Relaxed crystal structures

MnWO4 (I41md), relaxed in PBE+U:
{"group": "I4_1md", "cell": {"a": 6.707, "c": 6.456}, "sites": [["Mn", "4a", 0, 0, 0], ["W", "4a", 0, 0, 0.5107], ["O", "8b", 0, 0.3034, -0.0466], ["O", "8b", 0, 0.2998, 0.5183]]}

MnTcO4 (P21/c), relaxed in r2SCAN:
{"group": "P2_1/c", "cell": {"a": 5.955, "b": 4.543, "c": 5.38, "beta": 123.64}, "sites": [["Mn", "2a", 0, 0, 0], ["Tc", "2b", 0.5, 0, 0], ["O", "4e", 0.1418, 0.2992, 0.3048], ["O", "4e", 0.6595, 0.3199, 0.2979]]}

MnTcO4 (I41md), relaxed in r2SCAN+U:
{"group": "I4_1md", "cell": {"a": 6.532, "c": 5.94}, "sites": [["Mn", "4a", 0, 0, 0], ["Tc", "4a", 0, 0, 0.5083], ["O", "8b", 0, 0.3113, 0.0054], ["O", "8b", 0, 0.2983, 0.5022]]}
